Relaxed structures: Si0.90625Sn0.09375/Si0.53125Ge0.46875 on Si(001)

Each layer is strained to the substrate's lattice, and an alloy is one quasirandom cell.

A superlattice of the two layers (Ge21Si72Sn3), relaxed in r2SCAN:
96
Lattice="7.682 0 0 0 7.682 0 0 0 33.6149" pbc="T T T"
Si 3.857 0.016 0.731
Si 0 3.856 0.749
Si 7.669 7.66 0.729
Si 3.845 3.819 0.752
Si 1.925 0.002 2.051
Si 1.925 3.831 2.109
Si 5.761 3.841 2.128
Si 5.76 7.674 2.124
Si 1.928 1.884 3.446
Si 1.926 5.789 3.419
Si 5.758 1.915 3.498
Si 5.757 5.758 3.515
Si 0.028 1.889 4.816
Si 0.052 5.779 4.826
Si 3.788 5.778 4.839
Si 3.816 1.89 4.862
Si 0.144 3.821 6.119
Si 0.031 0.006 6.229
Si 3.695 3.847 6.166
Si 3.817 7.659 6.274
Sn 5.782 3.917 7.564
Si 5.789 7.613 7.569
Si 1.9 0.02 7.678
Si 1.893 3.813 7.666
Si 1.81 5.758 8.992
Si 1.91 1.918 9.121
Si 5.896 5.887 9.093
Sn 5.748 1.815 9.238
Si 0.039 5.792 10.533
Sn 3.825 5.784 10.525
Si 0.138 1.912 10.654
Si 3.684 1.906 10.668
Si 0.024 3.871 11.95
Si 0.055 7.669 11.989
Si 3.788 0.085 12.096
Si 3.815 3.763 12.054
Si 5.781 0.023 13.348
Si 5.779 3.824 13.346
Si 1.899 3.857 13.393
Si 1.898 7.674 13.445
Si 5.781 1.924 14.748
Si 5.756 5.764 14.709
Si 1.897 1.935 14.764
Si 1.919 5.754 14.78
Si 3.839 1.925 16.115
Si 7.679 1.928 16.121
Si 3.85 5.762 16.12
Si 7.666 5.759 16.099
Ge 0.013 -0.001 17.509
Si 3.824 0 17.49
Ge 0.009 3.846 17.518
Si 3.827 3.845 17.486
Ge 5.727 0.001 18.936
Si 1.955 3.846 18.9
Ge 5.72 3.842 18.934
Si 1.949 7.679 18.905
Si 1.956 1.925 20.264
Si 5.724 1.924 20.338
Si 1.916 5.758 20.27
Si 5.766 5.759 20.339
Ge 0.018 1.947 21.672
Si 3.82 1.922 21.702
Si 0.019 5.736 21.664
Ge 3.823 5.762 21.717
Si 3.808 0.032 23.094
Si 3.81 3.811 23.093
Si 0.032 3.871 23.088
Ge 0.032 7.65 23.09
Si 1.949 0.001 24.498
Ge 5.73 0.002 24.498
Si 1.925 3.841 24.475
Ge 5.759 3.841 24.474
Ge 1.904 1.925 25.897
Ge 1.964 5.758 25.896
Ge 5.78 1.926 25.96
Ge 5.717 5.756 25.958
Si 0.021 1.92 27.341
Ge 0.018 5.762 27.34
Ge 3.822 1.925 27.396
Si 3.818 5.755 27.392
Ge 0.037 0.03 28.774
Ge 0.038 3.81 28.772
Si 3.807 3.869 28.783
Si 3.809 7.652 28.776
Si 1.946 3.84 30.202
Ge 5.738 3.841 30.178
Si 1.948 7.68 30.201
Ge 5.736 7.679 30.184
Si 1.96 1.919 31.566
Si 5.725 1.923 31.583
Si 1.9 5.759 31.566
Si 5.788 5.755 31.587
Ge 7.68 1.922 32.95
Si 3.846 1.923 32.977
Si 0.003 5.755 32.967
Ge 3.844 5.754 32.965
